Relaxed structures from a DFT study of Al substituting for Ni at the Σ7 (321)[-111] symmetric tilt grain boundary in CsCl-type NiAl

They can include metastable forms and reference structures, such as a clean host or a free molecule. Learned potentials proposed many of the starting structures, and made any amorphous part.

A slab (103 Al and 101 Ni atoms), relaxed in r2SCAN with the first 30 atoms held:
204
Lattice="8.267 -6.1864 0 6.6136 6.1864 0 0 0 38.38" pbc="T T F"
Al 2.469 1.008 17.353
Al 7.429 1.008 17.353
Al 12.389 1.008 17.353
Ni 3.372 -1.266 17.664
Ni 8.333 -1.266 17.664
Ni 13.293 -1.266 17.664
Al 5.861 -1.213 17.665
Al 10.822 -1.213 17.665
Al 7.515 4.973 17.665
Ni 8.164 -5.253 17.869
Ni 4.858 0.933 17.869
Ni 9.818 0.933 17.869
Al 9.157 -3.253 18.703
Ni 6.627 -3.219 18.742
Al 5.85 2.933 18.703
Al 10.81 2.933 18.703
Ni 3.32 2.967 18.742
Ni 8.281 2.967 18.742
Ni 4.914 -1.077 19.807
Ni 9.875 -1.077 19.807
Al 2.439 -1.022 19.806
Al 7.399 -1.022 19.806
Al 12.36 -1.022 19.806
Ni 6.568 5.109 19.807
Al 7.417 -4.951 20.29
Al 4.11 1.235 20.29
Al 9.071 1.235 20.29
Ni 1.628 1.28 20.394
Ni 6.588 1.28 20.394
Ni 11.548 1.28 20.394
Al 4.854 0.934 6.168
Al 7.529 0.944 6.445
Al 2.306 0.96 6.416
Al 12.42 0.929 6.483
Ni 8.199 -5.314 6.649
Ni 9.948 0.882 6.657
Al 10.844 -1.273 7.113
Al 7.533 4.919 7.122
Al 5.946 -1.292 7.178
Ni 3.467 -1.075 7.246
Ni 8.371 -1.16 7.333
Ni 13.317 -1.191 7.316
Al 9.162 -3.42 7.827
Ni 3.463 2.716 7.839
Al 10.825 2.789 7.811
Ni 8.373 2.747 7.945
Al 5.91 2.761 7.88
Ni 6.723 -3.451 7.958
Ni 6.697 0.545 8.8
Al 9.168 0.544 8.803
Ni 11.634 0.548 8.78
Al 14.131 0.525 8.809
Ni 1.747 0.555 8.761
Al 4.234 0.553 8.782
Al 2.581 -1.67 9.447
Ni 5.059 -1.702 9.464
Al 7.533 -1.688 9.505
Ni 10.007 -1.699 9.461
Al 12.482 -1.7 9.47
Ni 6.721 4.484 9.477
Al 5.892 -3.881 10.241
Al 2.594 2.307 10.208
Ni 10.04 2.32 10.246
Ni 8.394 -3.883 10.26
Ni 5.086 2.302 10.27
Al 7.552 2.307 10.252
Al 0.915 0.082 11.027
Ni 3.391 0.081 11.023
Al 5.872 0.077 11.037
Al 10.828 0.081 11.031
Ni 13.3 0.069 11.032
Ni 8.348 0.084 11.05
Al 4.228 -2.115 11.797
Ni 6.708 -2.136 11.79
Al 9.189 -2.12 11.799
Ni 11.662 -2.134 11.752
Al 5.881 4.068 11.801
Ni 8.363 4.065 11.766
Ni 10.001 -4.318 12.538
Ni 11.651 1.871 12.541
Al 7.527 -4.337 12.552
Al 4.219 1.857 12.555
Ni 6.695 1.866 12.557
Al 9.182 1.864 12.557
Al 2.593 -0.358 13.286
Al 7.552 -0.363 13.297
Al 12.509 -0.366 13.288
Ni 5.08 -0.34 13.332
Ni 10.033 -0.336 13.325
Ni 6.732 5.846 13.334
Al 5.883 -2.562 14.083
Ni 8.363 -2.606 14.128
Al 10.846 -2.557 14.071
Ni 5.063 3.582 14.131
Al 7.541 3.629 14.078
Ni 10.018 3.587 14.128
Ni 6.636 -4.764 14.834
Ni 3.327 1.427 14.834
Ni 8.286 1.426 14.837
Al 9.158 -4.797 14.894
Al 5.847 1.388 14.904
Al 10.81 1.39 14.893
Ni 1.854 -0.791 15.538
Ni 6.814 -0.792 15.542
Ni 11.774 -0.791 15.538
Al 4.276 -0.73 15.574
Al 9.239 -0.731 15.573
Al 5.93 5.456 15.575
Ni 5.026 -3.04 16.348
Ni 9.986 -3.036 16.342
Ni 6.68 3.149 16.348
Al 7.508 -3.151 16.428
Al 4.2 3.038 16.428
Al 9.162 3.037 16.429
Al 4.009 -2.751 21.327
Ni 6.446 -2.781 21.259
Al 8.969 -2.751 21.327
Ni 11.406 -2.781 21.26
Al 5.662 3.436 21.327
Ni 8.1 3.406 21.26
Al 0.786 -0.503 21.992
Ni 3.282 -0.479 21.966
Al 5.746 -0.503 21.992
Ni 8.242 -0.479 21.966
Al 10.706 -0.503 21.992
Ni 13.202 -0.479 21.967
Ni 8.155 -4.516 22.726
Ni 4.848 1.671 22.727
Ni 9.808 1.671 22.726
Al 2.383 1.668 22.752
Al 7.343 1.668 22.752
Al 12.303 1.668 22.751
Ni 4.892 -2.287 23.543
Al 7.355 -2.288 23.515
Ni 9.853 -2.287 23.543
Al 12.315 -2.289 23.515
Ni 6.546 3.9 23.543
Al 9.009 3.898 23.515
Ni 1.592 -0.088 24.285
Al 4.063 -0.081 24.292
Ni 6.552 -0.088 24.285
Al 9.023 -0.081 24.292
Ni 11.512 -0.088 24.285
Al 13.983 -0.081 24.292
Al 9.002 -4.069 25.035
Al 5.696 2.117 25.035
Al 10.656 2.117 25.035
Ni 6.525 -4.064 25.051
Ni 3.219 2.122 25.051
Ni 8.179 2.122 25.051
Ni 3.234 -1.85 25.814
Ni 8.194 -1.85 25.814
Al 5.714 -1.847 25.831
Al 10.675 -1.848 25.831
Ni 4.887 4.336 25.814
Al 7.368 4.339 25.831
Ni 8.179 -5.826 26.602
Al 2.399 0.359 26.587
Ni 4.872 0.361 26.602
Al 7.359 0.359 26.587
Ni 9.832 0.361 26.602
Al 12.319 0.359 26.587
Ni 4.849 -3.623 27.323
Al 7.34 -3.622 27.338
Ni 9.809 -3.623 27.323
Al 4.033 2.564 27.339
Ni 6.502 2.563 27.323
Al 8.993 2.564 27.339
Al 4.065 -1.403 28.135
Ni 6.558 -1.399 28.134
Al 9.025 -1.403 28.135
Ni 11.518 -1.399 28.135
Al 5.718 4.784 28.135
Ni 8.211 4.788 28.135
Al 9.008 -5.383 28.884
Ni 3.233 0.771 28.905
Al 5.701 0.803 28.884
Ni 8.193 0.771 28.905
Al 10.661 0.803 28.884
Ni 13.153 0.771 28.904
Al 5.681 -3.172 29.575
Ni 8.154 -3.158 29.597
Al 10.641 -3.173 29.575
Ni 4.848 3.028 29.597
Al 7.334 3.014 29.575
Ni 9.808 3.028 29.597
Ni 4.914 -0.941 30.437
Ni 9.874 -0.941 30.437
Ni 6.568 5.245 30.437
Al 2.404 -0.945 30.556
Al 7.364 -0.945 30.556
Al 12.324 -0.945 30.556
Ni 1.577 1.296 31.057
Ni 6.537 1.296 31.057
Ni 11.498 1.296 31.057
Al 7.37 -4.972 31.258
Al 4.063 1.214 31.258
Al 9.023 1.214 31.258
Ni 6.46 -2.833 31.721
Ni 11.42 -2.833 31.721
Ni 8.113 3.354 31.721
Al 4.026 -2.77 31.886
Al 8.986 -2.77 31.886
Al 5.679 3.417 31.886

A slab (103 Al and 101 Ni atoms), relaxed in r2SCAN with the first 30 atoms held:
204
Lattice="8.267 -6.1864 0 6.6136 6.1864 0 0 0 38.38" pbc="T T F"
Al 2.469 1.008 17.353
Al 7.429 1.008 17.353
Al 12.389 1.008 17.353
Ni 3.372 -1.266 17.664
Ni 8.333 -1.266 17.664
Ni 13.293 -1.266 17.664
Al 5.861 -1.213 17.665
Al 10.822 -1.213 17.665
Al 7.515 4.973 17.665
Ni 8.164 -5.253 17.869
Ni 4.858 0.933 17.869
Ni 9.818 0.933 17.869
Al 9.157 -3.253 18.703
Ni 6.627 -3.219 18.742
Al 5.85 2.933 18.703
Al 10.81 2.933 18.703
Ni 3.32 2.967 18.742
Ni 8.281 2.967 18.742
Ni 4.914 -1.077 19.807
Ni 9.875 -1.077 19.807
Al 2.439 -1.022 19.806
Al 7.399 -1.022 19.806
Al 12.36 -1.022 19.806
Ni 6.568 5.109 19.807
Al 7.417 -4.951 20.29
Al 4.11 1.235 20.29
Al 9.071 1.235 20.29
Ni 1.628 1.28 20.394
Ni 6.588 1.28 20.394
Ni 11.548 1.28 20.394
Al 2.546 0.943 6.488
Al 7.506 0.943 6.488
Al 12.466 0.943 6.488
Ni 8.287 -5.303 6.647
Ni 4.98 0.883 6.647
Ni 9.941 0.883 6.647
Al 5.888 -1.257 7.114
Al 10.848 -1.257 7.114
Al 7.542 4.929 7.114
Ni 3.403 -1.179 7.312
Ni 8.363 -1.179 7.312
Ni 13.323 -1.179 7.312
Al 9.189 -3.422 7.821
Al 5.882 2.764 7.821
Al 10.842 2.764 7.82
Ni 6.74 -3.413 7.937
Ni 3.433 2.773 7.937
Ni 8.393 2.773 7.937
Al 4.208 0.541 8.791
Al 9.169 0.54 8.791
Al 14.129 0.54 8.791
Ni 1.72 0.553 8.776
Ni 6.68 0.553 8.776
Ni 11.64 0.553 8.775
Al 2.571 -1.677 9.488
Ni 5.059 -1.708 9.463
Al 7.531 -1.677 9.488
Ni 10.02 -1.708 9.463
Al 12.491 -1.677 9.488
Ni 6.713 4.478 9.463
Al 5.896 -3.88 10.235
Al 2.589 2.306 10.235
Al 7.549 2.306 10.235
Ni 8.39 -3.879 10.258
Ni 5.084 2.307 10.258
Ni 10.044 2.307 10.258
Al 0.907 0.08 11.031
Ni 3.385 0.081 11.032
Al 5.867 0.08 11.031
Ni 8.345 0.081 11.032
Al 10.828 0.08 11.031
Ni 13.305 0.081 11.032
Al 4.228 -2.114 11.799
Ni 6.705 -2.129 11.773
Al 9.188 -2.114 11.799
Ni 11.665 -2.129 11.773
Al 5.882 4.072 11.799
Ni 8.358 4.057 11.773
Ni 9.999 -4.316 12.545
Ni 6.692 1.87 12.544
Ni 11.652 1.87 12.544
Al 7.527 -4.33 12.554
Al 4.22 1.856 12.554
Al 9.18 1.856 12.553
Al 2.592 -0.36 13.29
Al 7.552 -0.36 13.29
Al 12.512 -0.36 13.29
Ni 5.079 -0.336 13.335
Ni 10.039 -0.337 13.335
Ni 6.733 5.85 13.335
Al 5.884 -2.558 14.078
Ni 8.364 -2.602 14.127
Al 10.844 -2.558 14.079
Ni 5.058 3.585 14.127
Al 7.538 3.629 14.078
Ni 10.018 3.585 14.127
Ni 6.634 -4.76 14.834
Ni 3.327 1.427 14.835
Ni 8.287 1.426 14.834
Al 9.156 -4.796 14.897
Al 5.849 1.391 14.897
Al 10.81 1.391 14.896
Ni 1.854 -0.791 15.539
Ni 6.814 -0.79 15.539
Ni 11.775 -0.79 15.54
Al 4.277 -0.73 15.574
Al 9.237 -0.73 15.575
Al 5.93 5.457 15.575
Ni 5.026 -3.038 16.346
Ni 9.987 -3.038 16.346
Ni 6.68 3.148 16.346
Al 7.508 -3.149 16.428
Al 4.201 3.037 16.428
Al 9.161 3.037 16.428
Al 4.008 -2.751 21.329
Ni 6.446 -2.782 21.26
Al 8.966 -2.75 21.325
Ni 11.405 -2.78 21.257
Al 5.662 3.437 21.327
Ni 8.101 3.405 21.263
Al 0.785 -0.503 21.992
Ni 3.28 -0.479 21.968
Al 5.745 -0.505 21.993
Ni 8.24 -0.479 21.971
Al 10.705 -0.5 21.991
Ni 13.202 -0.476 21.962
Ni 8.154 -4.515 22.727
Al 2.381 1.67 22.749
Ni 4.847 1.67 22.721
Ni 9.805 1.672 22.734
Al 7.341 1.668 22.754
Al 12.301 1.669 22.752
Ni 4.891 -2.29 23.548
Al 7.354 -2.288 23.517
Ni 9.85 -2.282 23.536
Al 12.311 -2.287 23.512
Ni 6.536 3.903 23.549
Al 9.006 3.9 23.52
Ni 1.586 -0.079 24.283
Al 4.06 -0.082 24.291
Ni 6.549 -0.091 24.287
Al 9.021 -0.08 24.305
Ni 11.504 -0.082 24.282
Al 13.978 -0.079 24.289
Al 9.002 -4.059 25.041
Ni 3.214 2.121 25.046
Al 5.693 2.113 25.032
Al 10.652 2.117 25.049
Ni 6.521 -4.063 25.05
Ni 8.179 2.123 25.054
Al 5.71 -1.853 25.843
Ni 8.185 -1.851 25.825
Ni 3.23 -1.842 25.823
Al 10.665 -1.846 25.816
Ni 4.888 4.327 25.815
Al 7.368 4.343 25.828
Ni 8.181 -5.818 26.583
Al 2.393 0.368 26.586
Ni 4.864 0.352 26.594
Al 7.354 0.354 26.581
Ni 9.834 0.354 26.642
Al 12.32 0.362 26.579
Al 7.335 -3.621 27.338
Ni 9.809 -3.595 27.348
Ni 11.46 2.545 27.343
Al 4.03 2.561 27.329
Ni 6.506 2.557 27.321
Al 8.996 2.57 27.338
Al 4.069 -1.404 28.143
Ni 11.53 -1.4 28.079
Al 5.726 4.785 28.117
Ni 8.216 4.791 28.136
Ni 6.569 -1.396 28.159
Al 9.019 -1.396 28.169
Al 9.004 -5.378 28.862
Ni 3.225 0.794 28.893
Al 5.689 0.807 28.874
Ni 8.165 0.809 28.874
Ni 13.136 0.782 28.905
Al 10.636 0.751 28.961
Al 5.667 -3.183 29.586
Ni 8.129 -3.2 29.605
Al 10.622 -3.108 29.605
Ni 4.825 3.021 29.585
Al 7.32 3.025 29.579
Ni 9.806 3.008 29.6
Ni 4.944 -0.936 30.434
Ni 6.595 5.261 30.409
Al 12.394 -0.971 30.458
Al 2.43 -0.928 30.525
Al 7.416 -0.936 30.547
Ni 1.592 1.302 31.026
Ni 6.529 1.293 31.047
Ni 11.484 1.28 31.157
Al 7.357 -4.993 31.267
Al 4.068 1.213 31.258
Al 8.97 1.311 31.256
Ni 6.478 -2.809 31.714
Ni 8.096 3.442 31.717
Ni 11.42 -2.804 31.769
Al 8.966 -2.858 31.941
Al 4.034 -2.728 31.883
Al 5.666 3.431 31.887
Al 10.479 -0.665 32.169

A slab (103 Al and 101 Ni atoms), relaxed in r2SCAN with the first 30 atoms held:
204
Lattice="8.267 -6.1864 0 6.6136 6.1864 0 0 0 38.38" pbc="T T F"
Al 2.469 1.008 17.353
Al 7.429 1.008 17.353
Al 12.389 1.008 17.353
Ni 3.372 -1.266 17.664
Ni 8.333 -1.266 17.664
Ni 13.293 -1.266 17.664
Al 5.861 -1.213 17.665
Al 10.822 -1.213 17.665
Al 7.515 4.973 17.665
Ni 8.164 -5.253 17.869
Ni 4.858 0.933 17.869
Ni 9.818 0.933 17.869
Al 9.157 -3.253 18.703
Ni 6.627 -3.219 18.742
Al 5.85 2.933 18.703
Al 10.81 2.933 18.703
Ni 3.32 2.967 18.742
Ni 8.281 2.967 18.742
Ni 4.914 -1.077 19.807
Ni 9.875 -1.077 19.807
Al 2.439 -1.022 19.806
Al 7.399 -1.022 19.806
Al 12.36 -1.022 19.806
Ni 6.568 5.109 19.807
Al 7.417 -4.951 20.29
Al 4.11 1.235 20.29
Al 9.071 1.235 20.29
Ni 1.628 1.28 20.394
Ni 6.588 1.28 20.394
Ni 11.548 1.28 20.394
Al 2.546 0.943 6.488
Al 7.506 0.943 6.488
Al 12.467 0.943 6.488
Ni 8.287 -5.304 6.647
Ni 4.981 0.883 6.647
Ni 9.941 0.883 6.647
Al 5.888 -1.258 7.114
Al 10.848 -1.258 7.114
Al 7.542 4.929 7.114
Ni 3.403 -1.179 7.312
Ni 8.363 -1.179 7.312
Ni 13.323 -1.179 7.312
Al 9.189 -3.422 7.821
Al 5.882 2.764 7.82
Al 10.842 2.764 7.82
Ni 6.74 -3.413 7.937
Ni 3.433 2.773 7.937
Ni 8.393 2.773 7.937
Al 4.208 0.54 8.791
Al 9.169 0.54 8.791
Al 14.129 0.54 8.791
Ni 1.72 0.553 8.776
Ni 6.68 0.553 8.775
Ni 11.64 0.553 8.775
Al 2.571 -1.677 9.488
Ni 5.059 -1.709 9.463
Al 7.531 -1.677 9.488
Ni 10.019 -1.708 9.463
Al 12.491 -1.677 9.488
Ni 6.713 4.478 9.463
Al 5.896 -3.88 10.235
Al 2.589 2.306 10.235
Al 7.549 2.306 10.235
Ni 8.39 -3.879 10.258
Ni 5.084 2.307 10.258
Ni 10.044 2.307 10.257
Al 0.907 0.08 11.031
Ni 3.385 0.081 11.031
Al 5.867 0.08 11.031
Ni 8.345 0.081 11.031
Al 10.827 0.08 11.031
Ni 13.305 0.081 11.032
Al 4.228 -2.115 11.798
Ni 6.704 -2.129 11.773
Al 9.188 -2.115 11.799
Ni 11.665 -2.129 11.773
Al 5.882 4.072 11.799
Ni 8.358 4.057 11.772
Ni 9.999 -4.316 12.545
Ni 6.692 1.87 12.544
Ni 11.652 1.87 12.544
Al 7.527 -4.33 12.554
Al 4.22 1.856 12.553
Al 9.18 1.856 12.553
Al 2.591 -0.36 13.29
Al 7.552 -0.36 13.29
Al 12.512 -0.36 13.29
Ni 5.079 -0.337 13.335
Ni 10.039 -0.337 13.335
Ni 6.733 5.85 13.335
Al 5.884 -2.558 14.078
Ni 8.364 -2.602 14.127
Al 10.845 -2.558 14.078
Ni 5.058 3.584 14.127
Al 7.538 3.629 14.078
Ni 10.018 3.584 14.127
Ni 6.634 -4.76 14.835
Ni 3.327 1.426 14.834
Ni 8.288 1.426 14.834
Al 9.156 -4.796 14.897
Al 5.85 1.39 14.897
Al 10.81 1.39 14.897
Ni 1.854 -0.791 15.539
Ni 6.814 -0.791 15.54
Ni 11.775 -0.791 15.54
Al 4.277 -0.73 15.575
Al 9.237 -0.73 15.575
Al 5.93 5.457 15.574
Ni 5.026 -3.039 16.346
Ni 9.986 -3.039 16.346
Ni 6.68 3.148 16.346
Al 7.508 -3.149 16.428
Al 4.201 3.037 16.428
Al 9.161 3.037 16.428
Al 4.007 -2.75 21.323
Ni 6.445 -2.781 21.264
Al 8.968 -2.752 21.329
Ni 11.406 -2.78 21.261
Al 5.659 3.437 21.327
Ni 8.096 3.405 21.254
Al 0.784 -0.501 21.991
Ni 3.28 -0.475 21.963
Al 5.744 -0.502 21.991
Ni 8.24 -0.479 21.968
Al 10.705 -0.505 21.995
Ni 13.201 -0.48 21.97
Ni 8.152 -4.516 22.734
Ni 4.845 1.674 22.725
Al 7.339 1.669 22.747
Ni 9.803 1.672 22.721
Al 2.38 1.671 22.756
Al 12.3 1.665 22.753
Ni 4.885 -2.288 23.538
Al 7.351 -2.29 23.518
Ni 9.848 -2.287 23.549
Al 12.311 -2.29 23.523
Ni 6.543 3.901 23.542
Al 9.003 3.901 23.505
Ni 1.587 -0.087 24.283
Al 4.058 -0.077 24.286
Ni 6.544 -0.083 24.286
Al 9.018 -0.081 24.29
Ni 11.509 -0.093 24.295
Al 13.979 -0.084 24.302
Al 8.999 -4.071 25.047
Al 5.693 2.125 25.037
Ni 8.176 2.128 25.04
Al 10.652 2.113 25.026
Ni 6.52 -4.073 25.059
Ni 3.214 2.119 25.066
Ni 3.232 -1.853 25.792
Al 5.71 -1.851 25.816
Al 10.67 -1.851 25.844
Ni 8.186 -1.848 25.816
Ni 4.882 4.335 25.831
Al 7.362 4.345 25.831
Ni 8.173 -5.836 26.621
Al 12.317 0.349 26.602
Al 2.397 0.356 26.588
Ni 4.885 0.357 26.586
Al 7.359 0.372 26.579
Ni 9.824 0.362 26.593
Al 7.334 -3.628 27.341
Ni 9.804 -3.632 27.339
Al 4.029 2.558 27.346
Ni 6.5 2.589 27.332
Al 8.984 2.574 27.322
Ni 11.453 2.56 27.305
Al 4.058 -1.41 28.109
Ni 6.542 -1.389 28.1
Al 9.021 -1.397 28.13
Ni 8.196 4.806 28.135
Ni 11.525 -1.41 28.162
Al 5.714 4.785 28.194
Al 9.004 -5.373 28.922
Ni 3.232 0.764 28.907
Al 5.707 0.806 28.868
Ni 8.196 0.797 28.89
Al 10.664 0.782 28.864
Ni 13.161 0.762 28.929
Al 5.676 -3.183 29.556
Al 10.61 -3.186 29.588
Ni 8.143 -3.136 29.58
Ni 4.797 2.981 29.621
Ni 9.806 2.983 29.568
Al 7.32 3.051 29.587
Ni 4.925 -0.97 30.394
Ni 9.886 -0.956 30.443
Al 2.471 -1.036 30.463
Al 7.351 -0.922 30.494
Al 12.321 -0.987 30.6
Ni 6.636 5.342 30.595
Ni 6.588 1.32 31.041
Ni 11.452 1.276 31.033
Al 7.232 -4.91 31.281
Al 4.197 1.153 31.254
Al 9.023 1.199 31.264
Al 1.577 1.141 31.646
Ni 6.419 -2.761 31.705
Ni 8.134 3.349 31.733
Ni 11.335 -2.978 31.76
Al 4.018 -2.789 31.879
Al 8.884 -2.616 31.917
Al 5.691 3.404 31.892

A slab (102 Al and 102 Ni atoms), relaxed in r2SCAN with the first 30 atoms held:
204
Lattice="8.267 -6.1864 0 6.6136 6.1864 0 0 0 38.38" pbc="T T F"
Al 2.469 1.008 17.353
Al 7.429 1.008 17.353
Al 12.389 1.008 17.353
Ni 3.372 -1.266 17.664
Ni 8.333 -1.266 17.664
Ni 13.293 -1.266 17.664
Al 5.861 -1.213 17.665
Al 10.822 -1.213 17.665
Al 7.515 4.973 17.665
Ni 8.164 -5.253 17.869
Ni 4.858 0.933 17.869
Ni 9.818 0.933 17.869
Al 9.157 -3.253 18.703
Ni 6.627 -3.219 18.742
Al 5.85 2.933 18.703
Al 10.81 2.933 18.703
Ni 3.32 2.967 18.742
Ni 8.281 2.967 18.742
Ni 4.914 -1.077 19.807
Ni 9.875 -1.077 19.807
Al 2.439 -1.022 19.806
Al 7.399 -1.022 19.806
Al 12.36 -1.022 19.806
Ni 6.568 5.109 19.807
Al 7.417 -4.951 20.29
Al 4.11 1.235 20.29
Al 9.071 1.235 20.29
Ni 1.628 1.28 20.394
Ni 6.588 1.28 20.394
Ni 11.548 1.28 20.394
Al 2.548 0.941 6.49
Al 7.508 0.941 6.489
Al 12.468 0.942 6.489
Ni 8.289 -5.305 6.649
Ni 4.982 0.881 6.65
Ni 9.942 0.882 6.649
Al 5.89 -1.259 7.115
Al 10.85 -1.259 7.115
Al 7.543 4.928 7.115
Ni 3.404 -1.181 7.313
Ni 8.364 -1.181 7.313
Ni 13.325 -1.181 7.313
Al 9.19 -3.423 7.822
Al 5.884 2.763 7.822
Al 10.844 2.763 7.822
Ni 6.741 -3.415 7.938
Ni 3.434 2.772 7.939
Ni 8.394 2.772 7.938
Al 4.209 0.539 8.793
Al 9.169 0.539 8.792
Al 14.129 0.539 8.793
Ni 1.721 0.552 8.777
Ni 6.68 0.552 8.776
Ni 11.641 0.552 8.776
Al 2.572 -1.678 9.489
Ni 5.06 -1.709 9.464
Al 7.532 -1.678 9.489
Ni 10.02 -1.709 9.464
Al 12.492 -1.678 9.489
Ni 6.713 4.477 9.464
Al 5.896 -3.881 10.236
Al 2.589 2.305 10.236
Al 7.549 2.305 10.235
Ni 8.391 -3.88 10.259
Ni 5.084 2.307 10.259
Ni 10.044 2.306 10.259
Al 0.907 0.079 11.032
Ni 3.385 0.08 11.032
Al 5.867 0.079 11.032
Ni 8.345 0.08 11.032
Al 10.828 0.079 11.032
Ni 13.305 0.08 11.032
Al 4.228 -2.115 11.799
Ni 6.705 -2.13 11.773
Al 9.189 -2.115 11.799
Ni 11.665 -2.13 11.773
Al 5.882 4.072 11.8
Ni 8.358 4.056 11.773
Ni 9.999 -4.317 12.545
Ni 6.692 1.87 12.545
Ni 11.653 1.87 12.545
Al 7.527 -4.331 12.555
Al 4.22 1.855 12.554
Al 9.18 1.855 12.554
Al 2.592 -0.361 13.291
Al 7.552 -0.361 13.291
Al 12.512 -0.361 13.291
Ni 5.079 -0.337 13.336
Ni 10.039 -0.337 13.336
Ni 6.733 5.849 13.336
Al 5.885 -2.558 14.079
Ni 8.365 -2.603 14.128
Al 10.845 -2.558 14.079
Ni 5.058 3.584 14.127
Al 7.538 3.628 14.079
Ni 10.018 3.584 14.128
Ni 6.634 -4.76 14.835
Ni 3.327 1.426 14.835
Ni 8.287 1.426 14.835
Al 9.156 -4.796 14.898
Al 5.849 1.39 14.897
Al 10.809 1.39 14.897
Ni 1.854 -0.791 15.54
Ni 6.814 -0.791 15.54
Ni 11.774 -0.791 15.54
Al 4.276 -0.73 15.575
Al 9.237 -0.73 15.575
Al 5.93 5.456 15.575
Ni 5.026 -3.039 16.346
Ni 9.987 -3.039 16.347
Ni 6.68 3.148 16.346
Al 7.508 -3.149 16.428
Al 4.201 3.037 16.428
Al 9.161 3.037 16.428
Al 4.009 -2.751 21.327
Ni 6.446 -2.781 21.26
Al 8.969 -2.751 21.327
Ni 11.406 -2.78 21.26
Al 5.662 3.436 21.327
Ni 8.1 3.406 21.26
Al 0.786 -0.503 21.992
Ni 3.282 -0.479 21.967
Al 5.746 -0.503 21.992
Ni 8.242 -0.479 21.967
Al 10.706 -0.503 21.992
Ni 13.203 -0.479 21.967
Ni 8.155 -4.516 22.727
Ni 4.848 1.671 22.727
Ni 9.808 1.671 22.727
Al 2.383 1.668 22.752
Al 7.343 1.668 22.752
Al 12.303 1.668 22.752
Ni 4.892 -2.287 23.543
Al 7.355 -2.288 23.515
Ni 9.852 -2.287 23.543
Al 12.315 -2.288 23.515
Ni 6.546 3.9 23.543
Al 9.008 3.898 23.515
Ni 1.591 -0.088 24.286
Al 4.062 -0.081 24.293
Ni 6.551 -0.088 24.286
Al 9.023 -0.081 24.293
Ni 11.512 -0.088 24.286
Al 13.983 -0.081 24.293
Al 9.002 -4.069 25.035
Al 5.695 2.118 25.035
Al 10.655 2.118 25.035
Ni 6.525 -4.064 25.051
Ni 3.218 2.123 25.051
Ni 8.178 2.123 25.051
Ni 3.233 -1.85 25.814
Ni 8.193 -1.85 25.814
Al 5.714 -1.847 25.831
Al 10.674 -1.847 25.831
Ni 4.887 4.336 25.814
Al 7.367 4.339 25.831
Ni 8.178 -5.825 26.602
Al 2.398 0.359 26.587
Ni 4.872 0.361 26.602
Al 7.358 0.359 26.587
Ni 9.832 0.361 26.602
Al 12.319 0.359 26.587
Ni 4.848 -3.622 27.323
Al 7.339 -3.622 27.339
Ni 9.808 -3.622 27.323
Al 4.032 2.565 27.339
Ni 6.502 2.564 27.323
Al 8.992 2.565 27.339
Al 4.064 -1.402 28.135
Ni 6.557 -1.398 28.135
Al 9.024 -1.402 28.135
Ni 11.517 -1.398 28.135
Al 5.717 4.784 28.135
Ni 8.21 4.788 28.135
Al 9.007 -5.383 28.884
Ni 3.232 0.772 28.905
Al 5.7 0.804 28.884
Ni 8.192 0.772 28.905
Al 10.661 0.804 28.884
Ni 13.152 0.772 28.905
Al 5.68 -3.172 29.575
Ni 8.153 -3.158 29.597
Al 10.64 -3.172 29.575
Ni 4.847 3.029 29.597
Al 7.334 3.015 29.575
Ni 9.807 3.029 29.597
Ni 4.913 -0.941 30.438
Ni 9.873 -0.941 30.437
Ni 6.567 5.246 30.437
Al 2.402 -0.944 30.556
Al 7.363 -0.944 30.556
Al 12.323 -0.944 30.556
Ni 1.576 1.297 31.057
Ni 6.536 1.297 31.057
Ni 11.496 1.297 31.057
Al 7.369 -4.971 31.258
Al 4.062 1.215 31.258
Al 9.022 1.215 31.258
Ni 6.459 -2.832 31.721
Ni 11.419 -2.832 31.721
Ni 8.113 3.355 31.721
Al 4.025 -2.769 31.886
Al 8.985 -2.769 31.886
Al 5.678 3.418 31.886
